Relaxed point defects in ZrN2Zn2O (P63mc)

Each is one defect in a periodic cell, named by the atoms that it adds and removes. Nearby atoms may have rearranged, and its site needn't be the most stable one. Unless it was free, the lattice is the bulk crystal's, which may come from another functional.

Zn in place of one O atom (N36O17Zn37Zr18, charge -2), loosely relaxed in r2SCAN:
108
Lattice="9.7971 0 0 4.8986 8.4846 0 0 0 15.8045" pbc="T T T"
Zr 0.063 0.034 0.01
Zr 6.58 0.013 0.031
Zr 1.679 2.832 0.002
Zr 4.96 2.846 0.039
Zr 3.317 5.675 0.034
Zr 6.587 5.669 0.035
Zr 9.848 5.68 0.034
Zr 3.3 0.024 0.064
N 3.317 1.906 1.007
N 6.58 1.889 0.964
N 9.816 1.893 0.978
N 4.931 4.719 0.991
N 8.203 4.699 0.968
N 11.467 4.715 0.986
N 6.559 7.528 1.008
N 9.858 7.538 1.007
N 13.099 7.544 0.982
Zn 6.538 1.888 2.924
Zn 9.81 1.889 2.937
Zn 8.182 4.72 2.935
Zn 11.451 4.723 2.948
Zn 13.069 7.534 2.943
Zn 3.291 1.896 2.962
Zn 4.913 4.722 2.954
Zn 6.547 7.541 2.967
Zn 9.812 7.543 2.969
O 8.173 0.945 3.62
O 1.648 0.95 3.647
O 6.547 3.772 3.632
O 9.813 3.772 3.636
O 4.907 6.605 3.65
O 4.915 0.946 3.657
O 3.281 3.778 3.659
O 8.179 6.597 3.658
O 11.443 6.598 3.659
Zn 8.126 0.902 5.533
Zn 6.482 3.77 5.549
Zn 1.632 0.931 5.569
Zn 4.87 0.924 5.582
Zn 3.271 3.773 5.579
Zn 9.8 3.77 5.554
Zn 4.879 6.584 5.57
Zn 8.156 6.605 5.589
Zn 11.414 6.587 5.583
N 9.764 1.856 6.45
N 3.248 1.873 6.506
N 6.504 1.867 6.463
N 4.891 4.717 6.497
N 8.158 4.712 6.481
N 11.422 4.701 6.496
N 6.531 7.533 6.498
N 9.783 7.539 6.516
N 13.038 7.526 6.473
Zr 8.115 2.822 7.752
Zr 4.884 8.453 7.806
Zr 4.859 2.786 7.912
Zr 11.415 2.805 7.863
Zr 6.484 5.622 7.916
Zr 9.756 5.621 7.907
Zr 13.025 5.631 7.911
Zr 11.388 8.449 7.898
Zr 8.091 8.47 7.961
N 4.886 0.962 8.893
N 8.188 0.996 8.926
N 9.752 3.742 8.904
N 3.244 3.769 8.878
N 6.531 3.76 8.854
N 4.885 6.615 8.856
N 8.142 6.598 8.869
N 11.416 6.594 8.87
N 1.517 0.993 9.071
Zn 9.687 1.937 10.029
Zn 7.762 0.77 10.846
Zn 4.826 0.951 10.839
Zn 3.266 3.793 10.835
Zn 6.518 3.807 10.817
Zn 4.904 6.589 10.82
Zn 8.163 6.647 10.828
Zn 11.403 6.595 10.831
Zn 9.725 4.055 10.993
Zn 1.679 0.884 11.218
O 6.419 1.923 11.589
O 3.331 1.95 11.603
O 4.877 4.718 11.557
O 8.046 4.828 11.606
O 11.469 4.771 11.582
O 6.534 7.413 11.591
O 13.038 7.499 11.567
O 9.807 7.564 11.568
Zn 9.936 1.758 13.141
Zn 3.295 1.891 13.521
Zn 6.546 1.887 13.504
Zn 4.92 4.717 13.473
Zn 8.179 4.72 13.506
Zn 11.45 4.708 13.503
Zn 6.541 7.541 13.505
Zn 9.805 7.542 13.496
Zn 13.105 7.544 13.495
N 4.924 0.933 14.449
N 8.203 0.936 14.401
N 9.83 3.742 14.416
N 3.289 3.769 14.439
N 6.543 3.769 14.43
N 4.918 6.586 14.445
N 11.449 6.595 14.44
N 8.188 6.597 14.471
N 1.706 0.918 14.571
Zr 8.247 2.835 15.739

Zn in place of one O atom (N36O17Zn37Zr18, charge -4), loosely relaxed in r2SCAN:
108
Lattice="9.7971 0 0 4.8986 8.4846 0 0 0 15.8045" pbc="T T T"
Zr 3.289 0.024 0.046
Zr 6.563 0.024 0.05
Zr 4.929 2.849 -0.001
Zr 9.825 5.672 0.045
Zr 0.022 0.029 0.094
Zr 1.658 2.85 0.1
Zr 8.193 2.843 0.091
N 3.312 1.899 1.025
N 6.511 1.896 1.024
N 4.911 4.723 0.963
N 8.151 4.742 1.021
N 11.466 4.748 1.026
N 6.549 7.518 1.021
N 9.809 7.548 1.029
N 13.061 7.52 1.024
N 9.81 1.894 1.078
Zn 4.909 4.719 2.915
Zn 3.294 1.901 2.966
Zn 6.536 1.894 2.967
Zn 9.817 1.898 3.02
Zn 8.169 4.72 2.966
Zn 11.457 4.729 2.967
Zn 6.541 7.543 2.965
Zn 9.803 7.545 2.97
Zn 13.072 7.542 2.967
O 1.658 0.946 3.673
O 4.911 0.948 3.655
O 8.17 0.947 3.674
O 3.287 3.782 3.661
O 6.53 3.78 3.655
O 9.812 3.791 3.675
O 4.907 6.594 3.652
O 8.168 6.6 3.651
O 11.442 6.607 3.654
Zn 8.167 0.947 5.6
Zn 1.626 0.957 5.6
Zn 4.893 0.969 5.567
Zn 3.269 3.77 5.589
Zn 6.524 3.771 5.583
Zn 9.804 3.753 5.602
Zn 4.899 6.584 5.578
Zn 8.133 6.578 5.562
Zn 11.453 6.578 5.565
N 9.797 7.541 6.408
N 3.27 1.903 6.487
N 6.522 1.899 6.478
N 9.797 1.884 6.495
N 4.904 4.717 6.504
N 8.15 4.708 6.469
N 11.449 4.707 6.484
N 6.523 7.53 6.462
N 13.071 7.523 6.47
Zr 9.767 5.648 7.828
Zr 8.147 8.447 7.831
Zr 11.397 8.452 7.833
Zr 4.874 2.797 7.908
Zr 8.142 2.8 7.947
Zr 6.501 5.626 7.919
Zr 13.034 5.629 7.908
Zr 14.672 8.455 7.917
Zr 11.399 2.798 7.992
N 1.664 0.885 8.777
N 4.887 0.921 8.834
N 8.108 0.892 8.762
N 9.775 3.824 8.776
N 8.163 6.594 8.823
N 11.412 6.592 8.83
N 3.274 3.768 8.878
N 6.51 3.764 8.872
N 4.887 6.577 8.867
Zn 7.896 0.812 10.767
Zn 1.824 0.876 10.791
Zn 4.869 0.891 10.797
Zn 9.822 4.008 10.78
Zn 8.165 6.61 10.8
Zn 11.387 6.602 10.796
Zn 6.567 3.75 10.875
Zn 3.245 3.758 10.875
Zn 4.897 6.642 10.871
Zn 9.726 1.873 11.478
O 4.904 4.719 11.546
O 12.983 7.418 11.547
O 3.394 1.895 11.568
O 6.355 1.885 11.554
O 8.116 4.814 11.553
O 11.504 4.821 11.565
O 6.585 7.47 11.55
O 9.783 7.53 11.557
Zn 3.206 1.883 13.475
Zn 6.62 1.877 13.455
Zn 8.206 4.648 13.461
Zn 4.907 4.718 13.461
Zn 11.398 4.659 13.472
Zn 9.799 7.539 13.49
Zn 6.496 7.61 13.461
Zn 13.102 7.622 13.452
Zn 9.837 1.907 13.665
N 3.259 3.763 14.445
N 6.542 3.759 14.446
N 4.897 6.61 14.444
N 4.9 0.935 14.457
N 8.165 6.596 14.465
N 11.428 6.598 14.458
N 1.659 0.934 14.609
N 8.161 0.938 14.601
N 9.806 3.796 14.611
Zr 3.291 5.685 15.799
Zr 6.567 5.684 15.796

Zn in place of one O atom (N36O17Zn37Zr18, charge +3, atomic moments summing to 0.6 μB), loosely relaxed in r2SCAN:
108
Lattice="9.7971 0 0 4.8986 8.4846 0 0 0 15.8045" pbc="T T T"
Zr 3.298 0.015 0.028
Zr 6.546 0.014 0.025
Zr 4.92 2.852 0.044
Zr 3.292 5.671 0.045
Zr 6.551 5.674 0.046
Zr 9.821 5.686 0.029
Zr 0.023 0.008 0.059
Zr 1.663 2.851 0.056
Zr 8.178 2.852 0.059
N 3.266 1.883 0.989
N 6.542 1.883 0.988
N 9.803 1.889 0.984
N 4.904 4.717 0.999
N 8.177 4.718 0.989
N 11.427 4.716 0.988
N 9.802 7.545 0.991
N 6.541 7.552 0.989
N 13.066 7.552 0.988
Zn 9.812 1.895 2.948
Zn 3.285 1.895 2.954
Zn 6.539 1.891 2.955
Zn 4.915 4.724 2.955
Zn 8.18 4.726 2.954
Zn 11.447 4.725 2.954
Zn 9.808 7.549 2.959
Zn 13.07 7.547 2.954
Zn 6.549 7.55 2.954
O 4.908 0.947 3.682
O 8.174 0.949 3.651
O 1.648 0.951 3.654
O 3.28 3.78 3.671
O 6.545 3.777 3.669
O 9.811 3.78 3.654
O 4.91 6.609 3.669
O 8.175 6.606 3.683
O 11.437 6.605 3.682
Zn 1.644 0.936 5.546
Zn 8.158 0.94 5.543
Zn 9.797 3.789 5.546
Zn 4.903 0.952 5.586
Zn 3.309 3.799 5.566
Zn 6.497 3.8 5.563
Zn 4.904 6.558 5.563
Zn 8.165 6.602 5.587
Zn 11.438 6.602 5.585
N 6.541 1.886 6.548
N 9.804 1.894 6.515
N 13.065 7.555 6.547
N 3.269 1.887 6.556
N 4.905 4.721 6.557
N 8.177 4.72 6.556
N 11.431 4.72 6.559
N 9.802 7.547 6.6
N 6.54 7.555 6.556
Zr 1.665 2.84 7.783
Zr 8.097 2.839 7.794
Zr 4.877 8.414 7.796
Zr 9.779 5.649 7.944
Zr 8.156 8.466 7.943
Zr 11.398 8.461 7.944
Zr 4.883 2.824 7.96
Zr 3.258 5.64 7.96
Zr 6.51 5.639 7.963
N 4.896 0.935 8.906
N 3.243 3.758 8.883
N 6.548 3.756 8.886
N 4.896 6.62 8.886
N 8.167 6.601 8.91
N 11.421 6.599 8.907
N 1.574 0.975 8.96
N 8.22 0.976 8.959
N 9.797 3.704 8.961
Zn 9.797 1.886 9.941
Zn 1.977 0.726 10.888
Zn 7.813 0.737 10.888
Zn 4.89 0.933 10.878
Zn 3.272 3.772 10.863
Zn 6.502 3.767 10.864
Zn 9.785 4.177 10.889
Zn 4.882 6.571 10.864
Zn 8.157 6.594 10.882
Zn 11.418 6.594 10.879
O 3.306 1.904 11.596
O 6.476 1.901 11.598
O 4.889 4.706 11.563
O 8.103 4.734 11.6
O 11.469 4.736 11.597
O 6.519 7.476 11.6
O 9.789 7.536 11.566
O 13.051 7.482 11.599
Zn 3.273 1.898 13.537
Zn 6.516 1.899 13.538
Zn 4.895 4.709 13.501
Zn 8.137 4.712 13.54
Zn 11.446 4.711 13.538
Zn 6.518 7.512 13.54
Zn 9.794 7.537 13.505
Zn 13.069 7.514 13.539
Zn 9.792 1.878 13.552
N 1.608 0.94 14.38
N 4.89 0.928 14.44
N 8.169 0.939 14.386
N 9.788 3.741 14.38
N 3.262 3.764 14.447
N 6.517 3.764 14.448
N 4.889 6.581 14.448
N 8.16 6.592 14.44
N 11.417 6.592 14.441

Zn in place of one O atom (N36O17Zn37Zr18, charge -1, atomic moments summing to 0.7 μB), loosely relaxed in r2SCAN:
108
Lattice="9.7971 0 0 4.8986 8.4846 0 0 0 15.8045" pbc="T T T"
Zr 3.299 0.026 0.037
Zr 6.574 0.023 0.026
Zr 4.945 2.853 0.042
Zr 3.307 5.681 0.04
Zr 6.572 5.676 0.038
Zr 9.84 5.679 0.029
N 3.294 1.9 0.989
N 6.566 1.894 0.971
N 9.818 1.895 0.965
N 4.922 4.724 0.993
N 8.192 4.711 0.973
N 11.455 4.718 0.983
N 6.55 7.549 0.985
N 9.833 7.551 0.994
N 13.092 7.555 0.978
Zn 6.528 1.884 2.937
Zn 9.802 1.884 2.929
Zn 8.173 4.72 2.941
Zn 11.441 4.721 2.948
Zn 13.063 7.53 2.944
Zn 3.281 1.889 2.953
Zn 4.905 4.716 2.958
Zn 6.541 7.539 2.953
Zn 9.802 7.542 2.964
O 1.637 0.947 3.637
O 8.167 0.939 3.621
O 6.54 3.769 3.639
O 9.805 3.767 3.633
O 4.903 0.941 3.663
O 3.27 3.772 3.655
O 4.903 6.602 3.651
O 8.168 6.597 3.658
O 11.432 6.597 3.664
Zn 8.119 0.906 5.534
Zn 9.792 3.77 5.548
Zn 1.635 0.932 5.554
Zn 4.871 0.923 5.589
Zn 3.273 3.774 5.569
Zn 6.491 3.776 5.553
Zn 4.883 6.569 5.566
Zn 8.154 6.597 5.589
Zn 11.404 6.585 5.589
N 3.242 1.874 6.51
N 6.509 1.868 6.481
N 9.768 1.862 6.456
N 4.895 4.712 6.503
N 8.16 4.71 6.493
N 11.412 4.695 6.504
N 6.533 7.54 6.504
N 9.777 7.531 6.545
N 13.036 7.526 6.493
Zr 1.627 2.819 7.832
Zr 8.112 2.823 7.76
Zr 4.878 8.443 7.784
Zr 4.865 2.788 7.906
Zr 6.489 5.627 7.924
Zr 9.759 5.615 7.935
Zr 13.023 5.63 7.909
Zr 11.385 8.452 7.927
Zr 8.111 8.466 7.964
N 4.884 0.962 8.9
N 3.241 3.76 8.868
N 6.53 3.755 8.858
N 4.879 6.61 8.859
N 8.139 6.584 8.891
N 11.434 6.58 8.888
N 1.541 0.979 9.016
N 8.217 0.988 8.956
N 9.768 3.704 8.972
Zn 9.735 1.896 10
Zn 3.283 3.795 10.825
Zn 6.52 3.802 10.818
Zn 4.906 6.591 10.822
Zn 11.416 6.6 10.842
Zn 7.813 0.762 10.872
Zn 4.863 0.943 10.851
Zn 8.162 6.627 10.853
Zn 9.793 4.034 10.993
Zn 1.763 0.877 11.083
O 3.328 1.938 11.598
O 6.457 1.927 11.584
O 4.896 4.722 11.555
O 8.098 4.773 11.595
O 11.494 4.766 11.593
O 6.53 7.476 11.595
O 13.055 7.486 11.58
O 9.804 7.552 11.572
Zn 9.889 1.864 13.214
Zn 3.298 1.902 13.521
Zn 6.547 1.895 13.507
Zn 4.913 4.719 13.479
Zn 8.167 4.718 13.512
Zn 11.461 4.721 13.516
Zn 6.536 7.532 13.514
Zn 9.807 7.545 13.499
Zn 13.089 7.545 13.504
N 4.918 0.939 14.441
N 8.198 0.951 14.396
N 3.287 3.776 14.439
N 6.533 3.772 14.432
N 9.818 3.758 14.415
N 4.906 6.588 14.439
N 11.443 6.604 14.439
N 1.668 0.936 14.469
N 8.176 6.596 14.452
Zr 0.04 0.039 15.793
Zr 1.668 2.843 15.799
Zr 8.224 2.841 15.771

Zn in place of one O atom (N36O17Zn37Zr18, charge -3, atomic moments summing to 0.6 μB), relaxed in r2SCAN:
108
Lattice="9.7971 0 0 4.8986 8.4846 0 0 0 15.8045" pbc="T T T"
Zr 6.565 0.025 0.047
Zr 4.933 2.85 0.012
Zr 3.294 5.687 0.007
Zr 0.031 0.028 0.089
Zr 3.291 0.023 0.051
Zr 1.661 2.85 0.094
Zr 8.199 2.851 0.084
Zr 9.826 5.674 0.05
N 3.312 1.901 1.022
N 6.52 1.895 1.016
N 4.913 4.724 0.964
N 8.155 4.742 1.019
N 11.468 4.746 1.022
N 6.552 7.52 1.019
N 13.065 7.527 1.016
N 9.817 7.552 1.024
N 9.807 1.891 1.065
Zn 4.912 4.721 2.921
Zn 3.295 1.901 2.966
Zn 6.537 1.895 2.964
Zn 9.815 1.896 3.013
Zn 8.17 4.722 2.967
Zn 11.458 4.73 2.967
Zn 6.543 7.543 2.967
Zn 9.807 7.547 2.969
Zn 13.074 7.543 2.964
O 1.658 0.948 3.669
O 4.914 0.949 3.655
O 8.171 0.947 3.669
O 3.289 3.783 3.658
O 6.534 3.78 3.658
O 9.813 3.789 3.67
O 4.909 6.596 3.655
O 8.171 6.602 3.655
O 11.444 6.608 3.653
Zn 8.164 0.945 5.591
Zn 1.632 0.951 5.59
Zn 4.9 0.967 5.565
Zn 3.28 3.775 5.581
Zn 6.527 3.773 5.583
Zn 9.804 3.76 5.592
Zn 4.901 6.587 5.579
Zn 8.14 6.584 5.566
Zn 11.457 6.584 5.564
N 9.804 7.545 6.426
N 3.278 1.903 6.486
N 6.528 1.9 6.486
N 9.796 1.883 6.493
N 4.91 4.72 6.515
N 8.157 4.712 6.482
N 11.454 4.713 6.483
N 6.529 7.535 6.478
N 13.074 7.529 6.478
Zr 9.771 5.649 7.835
Zr 8.15 8.451 7.841
Zr 11.399 8.455 7.835
Zr 4.875 2.801 7.909
Zr 8.147 2.809 7.933
Zr 11.405 2.801 7.934
Zr 6.5 5.626 7.926
Zr 13.037 5.63 7.912
Zr 4.883 8.458 7.909
N 1.667 0.909 8.791
N 4.894 0.929 8.842
N 8.12 0.903 8.773
N 9.798 3.816 8.783
N 8.165 6.596 8.83
N 11.42 6.595 8.837
N 3.263 3.763 8.88
N 6.515 3.761 8.878
N 4.888 6.584 8.874
Zn 7.879 0.789 10.726
Zn 1.799 0.803 10.788
Zn 4.861 0.909 10.807
Zn 9.748 4.025 10.778
Zn 8.171 6.615 10.803
Zn 11.387 6.587 10.805
Zn 3.237 3.756 10.867
Zn 6.543 3.759 10.875
Zn 4.891 6.627 10.874
Zn 9.719 1.874 11.468
O 3.339 1.882 11.559
O 6.396 1.868 11.559
O 4.878 4.707 11.551
O 8.075 4.827 11.568
O 11.468 4.784 11.557
O 6.577 7.435 11.568
O 12.98 7.449 11.554
O 9.793 7.54 11.555
Zn 3.221 1.879 13.481
Zn 6.597 1.882 13.474
Zn 4.904 4.717 13.469
Zn 8.205 4.659 13.472
Zn 11.401 4.671 13.476
Zn 9.797 7.537 13.491
Zn 6.506 7.6 13.476
Zn 13.097 7.601 13.469
Zn 9.844 1.905 13.667
N 4.902 0.936 14.447
N 3.257 3.761 14.437
N 6.541 3.759 14.441
N 4.898 6.607 14.441
N 11.431 6.597 14.449
N 8.169 6.597 14.466
N 1.666 0.931 14.598
N 8.164 0.939 14.563
N 9.807 3.8 14.6
Zr 6.571 5.686 15.801

Zn in place of one N atom (N35O18Zn37Zr18, charge +1), loosely relaxed in r2SCAN:
108
Lattice="9.7971 0 0 4.8986 8.4846 0 0 0 15.8045" pbc="T T T"
Zr 0.035 0.032 0.004
Zr 3.305 0.028 0.003
Zr 6.573 0.032 0.009
Zr 1.674 2.863 0.001
Zr 4.94 2.861 -0.001
Zr 8.202 2.858 0.004
N 3.288 1.899 0.961
N 6.553 1.899 0.97
N 9.817 1.9 0.975
N 4.918 4.729 0.961
N 8.18 4.729 0.95
N 11.453 4.733 0.954
N 6.548 7.554 0.953
N 9.818 7.556 0.963
N 13.084 7.556 0.968
Zn 3.343 1.923 2.922
Zn 6.58 1.954 2.921
Zn 9.903 1.97 2.927
Zn 4.941 4.743 2.924
Zn 8.194 4.77 2.906
Zn 11.496 4.785 2.912
Zn 6.574 7.557 2.908
Zn 9.842 7.579 2.922
Zn 13.145 7.556 2.916
O 1.715 0.957 3.636
O 3.303 3.804 3.629
O 9.848 3.874 3.619
O 4.97 0.972 3.661
O 8.241 0.989 3.699
O 6.578 3.815 3.652
O 4.951 6.623 3.659
O 8.209 6.643 3.652
O 11.484 6.667 3.662
Zn 7.584 0.58 5.445
Zn 3.267 3.777 5.541
Zn 1.862 0.669 5.555
Zn 4.833 0.928 5.585
Zn 6.531 3.785 5.568
Zn 9.691 4.059 5.559
Zn 11.372 6.544 5.583
Zn 4.906 6.59 5.576
Zn 8.215 6.62 5.576
Zn 9.641 1.772 5.756
N 3.267 1.873 6.487
N 6.501 1.876 6.506
N 4.883 4.699 6.522
N 11.426 4.738 6.505
N 13.032 7.493 6.534
N 8.113 4.834 6.574
N 6.606 7.431 6.577
N 9.814 7.557 6.573
Zr 11.413 2.815 7.839
Zr 4.844 2.802 7.913
Zr 8.077 2.85 7.913
Zr 6.51 5.636 7.909
Zr 13.015 5.609 7.917
Zr 4.88 8.39 7.937
Zr 9.748 5.634 7.996
Zr 8.128 8.438 8.007
Zr 11.376 8.447 8.022
N 1.587 0.952 8.839
N 8.187 0.954 8.819
N 9.78 3.718 8.832
N 4.877 0.944 8.915
N 3.191 3.712 8.856
N 6.489 3.728 8.876
N 4.852 6.563 8.884
N 11.422 6.576 8.922
N 8.145 6.583 8.95
Zn 1.609 0.937 10.827
Zn 8.167 0.945 10.817
Zn 3.233 3.749 10.849
Zn 9.78 3.749 10.822
Zn 4.885 0.936 10.893
Zn 6.509 3.754 10.86
Zn 4.875 6.588 10.864
Zn 8.143 6.585 10.921
Zn 11.416 6.588 10.9
O 3.241 1.872 11.548
O 6.536 1.871 11.545
O 9.787 1.879 11.538
O 4.871 4.696 11.534
O 8.15 4.684 11.549
O 11.406 4.694 11.545
O 13.053 7.552 11.545
O 6.501 7.542 11.551
O 9.786 7.536 11.572
Zn 3.266 1.886 13.473
Zn 6.545 1.886 13.472
Zn 9.802 1.888 13.464
Zn 4.899 4.712 13.462
Zn 8.171 4.707 13.473
Zn 11.432 4.711 13.471
Zn 9.806 7.547 13.491
Zn 6.532 7.55 13.474
Zn 13.071 7.552 13.471
N 1.633 0.943 14.418
N 4.904 0.945 14.417
N 8.17 0.943 14.416
N 3.269 3.769 14.411
N 6.532 3.769 14.407
N 9.8 3.765 14.415
N 4.9 6.596 14.404
N 8.166 6.597 14.407
N 11.437 6.598 14.412
Zr 3.307 5.689 15.799
Zr 6.565 5.686 15.794
Zr 9.834 5.688 15.803

Zn in place of one N atom (N35O18Zn37Zr18, charge +3), loosely relaxed in r2SCAN:
108
Lattice="9.7971 0 0 4.8986 8.4846 0 0 0 15.8045" pbc="T T T"
Zr 3.282 0.021 0.065
Zr 6.555 0.024 0.067
Zr 4.911 2.833 0.093
Zr 13.056 5.649 0.113
Zr 6.571 5.651 0.129
N 3.222 1.91 0.956
N 6.581 1.912 0.956
N 8.228 4.634 1.01
N 11.368 4.643 1.013
N 4.9 4.714 1.021
N 9.802 7.534 0.98
N 6.499 7.557 0.987
N 13.094 7.552 0.989
Zn 9.8 3.395 1.699
Zn 3.29 1.905 2.955
Zn 6.535 1.903 2.955
Zn 4.909 4.727 3.02
Zn 6.532 7.536 2.98
Zn 13.076 7.534 2.979
Zn 9.811 7.576 2.979
Zn 8.038 4.815 3.066
Zn 11.572 4.814 3.059
Zn 9.808 1.657 3.238
O 4.911 0.967 3.635
O 9.801 3.834 3.631
O 1.705 0.913 3.677
O 8.113 0.912 3.68
O 3.295 3.764 3.663
O 6.519 3.762 3.666
O 4.905 6.614 3.658
O 11.437 6.65 3.66
O 8.173 6.654 3.656
Zn 1.675 0.928 5.628
Zn 8.132 0.928 5.631
Zn 4.903 0.951 5.578
Zn 3.279 3.764 5.605
Zn 6.527 3.766 5.608
Zn 9.798 3.777 5.604
Zn 4.901 6.601 5.6
Zn 8.168 6.615 5.6
Zn 11.429 6.612 5.602
N 3.283 1.893 6.519
N 6.533 1.895 6.522
N 9.808 1.889 6.473
N 4.907 4.724 6.517
N 8.173 4.725 6.496
N 11.438 4.722 6.493
N 6.539 7.542 6.521
N 13.071 7.541 6.524
N 9.804 7.555 6.508
Zr 4.874 2.809 7.922
Zr 8.139 2.812 7.919
Zr 11.417 2.813 7.915
Zr 6.506 5.635 7.919
Zr 9.779 5.637 7.912
Zr 13.04 5.628 7.918
Zr 8.151 8.464 7.92
Zr 11.398 8.462 7.92
Zr 14.676 8.46 7.919
N 1.63 0.941 8.863
N 4.894 0.939 8.873
N 8.159 0.938 8.863
N 3.26 3.764 8.879
N 6.529 3.765 8.878
N 9.794 3.765 8.856
N 4.892 6.594 8.883
N 8.163 6.591 8.868
N 11.426 6.592 8.869
Zn 1.625 0.933 10.812
Zn 4.888 0.927 10.813
Zn 8.154 0.933 10.813
Zn 3.268 3.774 10.83
Zn 6.516 3.772 10.831
Zn 9.791 3.766 10.806
Zn 4.893 6.596 10.839
Zn 8.163 6.602 10.814
Zn 11.424 6.601 10.816
O 3.261 1.879 11.544
O 6.521 1.878 11.544
O 9.79 1.877 11.521
O 8.159 4.716 11.534
O 11.425 4.715 11.533
O 4.896 4.719 11.594
O 6.533 7.54 11.574
O 9.794 7.537 11.575
O 13.057 7.541 11.573
Zn 3.348 1.818 13.418
Zn 6.437 1.82 13.418
Zn 9.8 1.862 13.402
Zn 8.181 4.788 13.413
Zn 11.406 4.78 13.412
Zn 4.895 4.734 13.491
Zn 6.59 7.525 13.463
Zn 12.999 7.528 13.463
Zn 9.796 7.553 13.471
N 8.17 0.942 14.448
N 9.792 3.746 14.378
N 3.273 3.78 14.432
N 6.516 3.776 14.443
N 1.609 0.945 14.45
N 4.891 0.93 14.456
N 4.89 6.623 14.507
N 8.152 6.585 14.468
N 11.434 6.583 14.464
Zr 8.056 2.845 15.528
Zr 1.77 2.852 15.543
Zr 4.908 8.361 15.7
Zr 9.816 5.714 15.762

Zn in place of one N atom (N35O18Zn37Zr18, charge +5), loosely relaxed in r2SCAN:
108
Lattice="9.7971 0 0 4.8986 8.4846 0 0 0 15.8045" pbc="T T T"
Zr 3.273 0.009 0.071
Zr 6.557 0.011 0.07
Zr 4.908 2.808 0.098
Zr 3.264 5.639 0.123
Zr 6.568 5.642 0.137
N 3.208 1.905 0.954
N 6.592 1.905 0.951
N 8.232 4.604 1.019
N 11.371 4.61 1.019
N 4.903 4.696 1.017
N 6.495 7.543 0.985
N 9.801 7.517 0.976
N 13.102 7.54 0.982
Zn 9.803 3.527 1.73
Zn 3.295 1.913 2.947
Zn 6.517 1.914 2.945
Zn 4.911 4.733 3.016
Zn 6.518 7.556 2.974
Zn 9.813 7.581 2.971
Zn 13.098 7.561 2.97
Zn 7.99 4.855 3.057
Zn 11.628 4.854 3.051
Zn 9.806 1.775 3.495
O 4.906 0.97 3.635
O 9.802 3.827 3.648
O 1.696 0.939 3.668
O 8.116 0.942 3.666
O 3.302 3.765 3.67
O 6.515 3.765 3.671
O 4.906 6.617 3.661
O 8.168 6.674 3.661
O 11.45 6.671 3.661
Zn 1.696 0.922 5.625
Zn 4.898 0.946 5.568
Zn 8.102 0.922 5.624
Zn 3.278 3.765 5.602
Zn 6.521 3.765 5.603
Zn 9.797 3.813 5.625
Zn 4.9 6.601 5.593
Zn 8.169 6.623 5.597
Zn 11.427 6.621 5.597
N 9.81 1.897 6.437
N 3.289 1.898 6.516
N 6.531 1.899 6.517
N 4.91 4.728 6.52
N 8.172 4.733 6.493
N 11.446 4.732 6.492
N 6.543 7.548 6.516
N 13.075 7.549 6.515
N 9.809 7.561 6.512
Zr 4.876 2.814 7.935
Zr 8.134 2.818 7.93
Zr 11.415 2.817 7.926
Zr 6.505 5.645 7.931
Zr 9.774 5.649 7.933
Zr 13.043 5.644 7.928
Zr 8.146 8.47 7.938
Zr 11.403 8.471 7.937
Zr 14.673 8.465 7.925
N 1.622 0.945 8.861
N 4.892 0.939 8.877
N 8.162 0.945 8.863
N 3.255 3.769 8.876
N 6.529 3.769 8.88
N 9.791 3.766 8.853
N 4.892 6.602 8.885
N 8.16 6.596 8.874
N 11.422 6.596 8.873
Zn 1.622 0.925 10.82
Zn 4.888 0.918 10.823
Zn 8.154 0.925 10.822
Zn 3.267 3.764 10.839
Zn 6.514 3.762 10.843
Zn 9.787 3.756 10.813
Zn 4.891 6.589 10.849
Zn 8.161 6.596 10.827
Zn 11.421 6.595 10.826
O 3.259 1.869 11.531
O 6.52 1.868 11.536
O 9.788 1.869 11.51
O 8.157 4.706 11.524
O 11.422 4.706 11.519
O 4.892 4.708 11.587
O 6.529 7.53 11.563
O 9.792 7.529 11.569
O 13.054 7.531 11.564
Zn 3.359 1.793 13.402
Zn 6.431 1.792 13.406
Zn 9.802 1.842 13.389
Zn 8.185 4.781 13.399
Zn 11.408 4.773 13.395
Zn 6.61 7.508 13.447
Zn 12.987 7.504 13.448
Zn 4.899 4.718 13.481
Zn 9.798 7.56 13.462
N 1.61 0.924 14.44
N 8.173 0.919 14.445
N 9.795 3.722 14.378
N 3.269 3.764 14.412
N 6.523 3.765 14.433
N 4.892 0.922 14.457
N 4.898 6.582 14.505
N 8.159 6.569 14.462
N 11.433 6.565 14.457
Zr 8.039 2.847 15.503
Zr 1.788 2.851 15.511
Zr 9.814 5.729 15.719
Zr 4.913 8.319 15.66
